Relaxed crystal structures

NaAlTe2 (Pna21), relaxed in PBE:
{"group": "Pna2_1", "cell": {"a": 7.588, "b": 10.1, "c": 7.391}, "sites": [["Na", "4a", 0.4201, 0.1152, 0.495], ["Al", "4a", 0.0633, 0.1261, 0.0147], ["Te", "4a", 0.3971, 0.156, 0.915], ["Te", "4a", 0.0312, 0.1018, 0.37]]}

Na2TeO3 (P31), relaxed in PBE:
{"group": "P3_1", "cell": {"a": 6.027, "c": 8.991}, "sites": [["Na", "3a", 0.5901, 0.7885, 0.0121], ["Na", "3a", 0.9148, 0.4587, 0.01], ["Te", "3a", 0.2529, 0.1248, 0.0327], ["O", "3a", 0.5305, 0.1271, 0.1375], ["O", "3a", 0.262, 0.4141, 0.1291], ["O", "3a", 0.9806, 0.8394, 0.1362]]}
